Relaxed point defects in Hf2N (I41/amd)

Each is one defect in a periodic cell, named by the atoms that it adds and removes. Nearby atoms may have rearranged, and its site needn't be the most stable one. Unless it was free, the lattice is the bulk crystal's, which may come from another functional.

Cu in place of one Hf atom (CuHf35N18), relaxed in r2SCAN:
54
Lattice="0 0 9.3883 6.6851 6.6851 -4.6942 -6.6851 6.6851 4.6942" pbc="T T T"
Hf 2.217 5.553 -1.324
Hf 2.217 10.046 -1.324
N 4.456 5.576 -1.2
Hf 4.388 7.799 -1.038
Hf 0 5.58 1.038
Hf 4.406 5.569 1.021
Hf 0 10.019 1.038
N 0 3.312 1.164
N 0 7.799 1.167
N 4.458 7.799 1.168
N 0 12.287 1.164
Hf 2.193 3.24 1.287
Hf 2.215 7.799 1.297
Cu 0 1.114 1.869
Hf 0 3.328 3.39
Hf -4.473 7.799 3.382
Hf 0 7.799 3.385
Hf 4.473 7.799 3.382
Hf 0 12.271 3.39
N -2.229 3.338 3.494
N 2.229 3.338 3.494
N -2.222 7.799 3.511
N 2.222 7.799 3.511
Hf -2.234 5.569 3.632
Hf 2.234 5.569 3.632
Hf -2.234 10.03 3.632
Hf 2.234 10.03 3.632
Hf -2.279 3.344 5.715
Hf 2.279 3.344 5.715
Hf -2.204 7.799 5.716
Hf 2.204 7.799 5.716
Hf 0 1.114 5.923
N -2.243 5.566 5.854
N 2.243 5.566 5.854
N -2.243 10.032 5.854
N 2.243 10.032 5.854
Hf 0 5.526 5.98
Hf -4.492 5.673 5.981
Hf 4.492 5.673 5.981
Hf 0 10.073 5.98
N 0 1.114 8.09
Hf -2.217 5.553 8.064
Hf -2.217 10.046 8.064
N 0 5.529 8.209
N -4.456 5.576 8.189
N 0 10.07 8.209
Hf 0 7.799 8.324
Hf 0 3.288 8.37
Hf -4.388 7.799 8.35
Hf 0 12.311 8.37
Hf -4.406 5.569 10.409
N -4.458 7.799 10.557
Hf -2.193 3.24 10.675
Hf -2.215 7.799 10.686

Cu in place of one N atom (CuHf36N17), relaxed in r2SCAN:
54
Lattice="0 0 9.3883 6.6851 6.6851 -4.6942 -6.6851 6.6851 4.6942" pbc="T T T"
Hf 2.231 5.565 -1.295
Hf 2.214 10.028 -1.285
N 4.46 5.568 -1.174
Hf 4.463 7.797 -1.053
Hf 0 0.97 1.032
Hf 4.466 5.575 1.044
Hf 0 5.715 1.032
Hf 0 10.028 1.036
Cu 0 3.343 1.174
N 4.442 7.784 1.174
N 0 7.865 1.168
N 0 12.191 1.168
Hf 2.373 3.343 1.316
Hf 2.233 7.809 1.303
Hf -4.454 7.806 3.4
Hf 0 7.808 3.391
Hf 4.454 7.806 3.4
Hf 0 12.247 3.391
N -2.25 3.343 3.534
N 2.25 3.343 3.534
N -2.225 7.802 3.521
N 2.225 7.802 3.521
Hf 0 3.343 3.643
Hf -2.222 5.573 3.642
Hf 2.222 5.573 3.642
Hf -2.219 10.028 3.65
Hf 2.219 10.028 3.65
Hf -2.219 7.795 5.738
Hf 2.219 7.795 5.738
Hf -2.257 3.343 5.766
Hf 2.257 3.343 5.766
N -2.243 5.586 5.868
N 2.243 5.586 5.868
N -2.163 10.028 5.874
N 2.163 10.028 5.874
Hf 0 1.086 5.969
Hf -4.452 5.561 5.997
Hf 0 5.599 5.969
Hf 4.452 5.561 5.997
Hf 0 10.028 6.006
Hf 0 3.343 8.092
Hf -2.231 5.565 8.094
Hf -2.214 10.028 8.103
N 0 1.093 8.201
N -4.46 5.568 8.215
N 0 5.592 8.201
N 0 10.028 8.215
Hf -4.463 7.797 8.336
Hf 0 7.814 8.327
Hf 0 12.241 8.327
Hf -4.466 5.575 10.433
N -4.442 7.784 10.562
Hf -2.373 3.343 10.704
Hf -2.233 7.809 10.691
